Relaxed structures: P63/mcm Nb5N6(10-10) on I4/mcm Hf2Si(101)

2 cells of Nb5N6(10-10) on 4 of Hf2Si(101), with [1-210] along [1-1-1]; the film is strained by +1.9% and −1.1% in the plane and +0.0% along its normal. The learned potential PET-MAD placed the film on the substrate, for up to three pairs of terminations. DFT then relaxed up to 6 Å on each side of the interface, with the rest of the substrate held and the rest of the film rigid, and the same atoms of each slab alone.

The strained slab of P63/mcm Nb5N6(10-10) alone (72 N and 60 Nb atoms), relaxed in r2SCAN+rVV10:
132
Lattice="5.2934 0 0 -0.2699 20.5689 0 0 0 26.88" pbc="T T F"
N 2.792 2.58 6.789
Nb 4.232 3.947 6.848
N 2.769 5.274 6.769
N 2.657 12.865 6.789
Nb 4.097 14.232 6.848
N 2.634 15.558 6.769
Nb 1.679 3.946 8.096
N 1.745 7.787 8.145
Nb 1.544 14.231 8.096
N 1.61 18.072 8.145
N 5.214 2.586 8.201
N 5.188 5.263 8.221
Nb 3.245 6.531 8.201
N 5.079 12.87 8.201
N 5.053 15.548 8.221
Nb 3.11 16.815 8.201
N 1.781 0.152 8.3
Nb 3.32 1.435 8.27
Nb 0.122 8.969 8.291
N 1.646 10.436 8.3
Nb 3.185 11.719 8.27
Nb -0.013 19.253 8.291
N 4.44 0.085 9.628
N 2.536 5.241 9.646
Nb 0.739 6.556 9.598
N 4.305 10.369 9.628
N 2.401 15.526 9.646
Nb 0.605 16.841 9.598
Nb 0.745 1.366 9.665
N 2.556 2.635 9.662
Nb 4.349 3.942 9.739
N 4.312 7.792 9.702
Nb 2.594 9.087 9.737
Nb 0.61 11.651 9.665
N 2.421 12.92 9.662
Nb 4.214 14.227 9.739
N 4.177 18.076 9.702
Nb 2.459 19.372 9.737
N 1.717 0.124 11.2
N -0.017 2.624 11.207
Nb 1.748 3.944 11.193
N -0.011 5.256 11.195
N 1.617 7.756 11.196
Nb 5.137 9.073 11.218
N 1.582 10.408 11.2
N -0.152 12.908 11.207
Nb 1.613 14.229 11.193
N -0.146 15.541 11.195
N 1.482 18.04 11.196
Nb 5.002 19.357 11.218
Nb 4.329 3.936 12.648
Nb 2.554 9.084 12.649
Nb 4.194 14.22 12.648
Nb 2.419 19.368 12.649
N 4.435 0.116 12.728
Nb 0.864 1.374 12.691
N 2.59 2.62 12.719
N 2.548 5.262 12.722
Nb 0.795 6.513 12.701
N 4.33 7.762 12.714
N 4.3 10.4 12.728
Nb 0.729 11.658 12.691
N 2.455 12.905 12.719
N 2.413 15.547 12.722
Nb 0.66 16.797 12.701
N 4.195 18.046 12.714
N 1.788 0.117 14.153
Nb 3.509 1.371 14.19
N 5.234 2.622 14.159
Nb 1.683 3.936 14.231
N 5.196 5.26 14.157
Nb 3.444 6.514 14.175
N 1.684 7.759 14.164
Nb -0.093 9.084 14.231
N 1.653 10.402 14.153
Nb 3.374 11.656 14.19
N 5.099 12.907 14.159
Nb 1.548 14.22 14.231
N 5.061 15.544 14.157
Nb 3.309 16.798 14.175
N 1.549 18.043 14.164
Nb -0.228 19.368 14.231
N 4.376 0.106 15.675
N 2.641 2.61 15.69
Nb 4.382 3.942 15.667
N 2.624 5.265 15.691
N 4.272 7.778 15.674
Nb 2.493 9.077 15.668
N 4.241 10.39 15.675
N 2.506 12.894 15.69
Nb 4.247 14.227 15.667
N 2.489 15.55 15.691
N 4.137 18.063 15.674
Nb 2.358 19.361 15.668
Nb 5.166 9.083 17.148
Nb 5.031 19.367 17.148
N 1.8 0.112 17.234
Nb 3.571 1.406 17.188
Nb 1.634 3.938 17.171
Nb 3.511 6.488 17.201
N 1.699 7.763 17.234
N 1.665 10.397 17.234
Nb 3.436 11.691 17.188
Nb 1.499 14.223 17.171
Nb 3.376 16.772 17.201
N 1.564 18.048 17.234
N 5.212 2.669 17.268
N 5.172 5.217 17.263
N 5.077 12.953 17.268
N 5.037 15.501 17.263
Nb 1.031 1.304 18.611
N 2.578 2.591 18.644
Nb 4.099 3.946 18.615
Nb 0.974 6.554 18.617
Nb 0.896 11.588 18.611
N 2.443 12.875 18.644
Nb 3.964 14.23 18.615
Nb 0.839 16.839 18.617
N 4.45 0.127 18.693
N 2.541 5.288 18.655
N 4.346 7.755 18.7
Nb 2.557 9.086 18.742
N 4.315 10.412 18.693
N 2.406 15.573 18.655
N 4.211 18.039 18.7
Nb 2.422 19.37 18.742
N 1.591 0.146 20.096
N 1.476 7.733 20.112
Nb 0.062 9.07 20.061
N 1.456 10.431 20.096
N 1.341 18.018 20.112
Nb -0.073 19.354 20.061
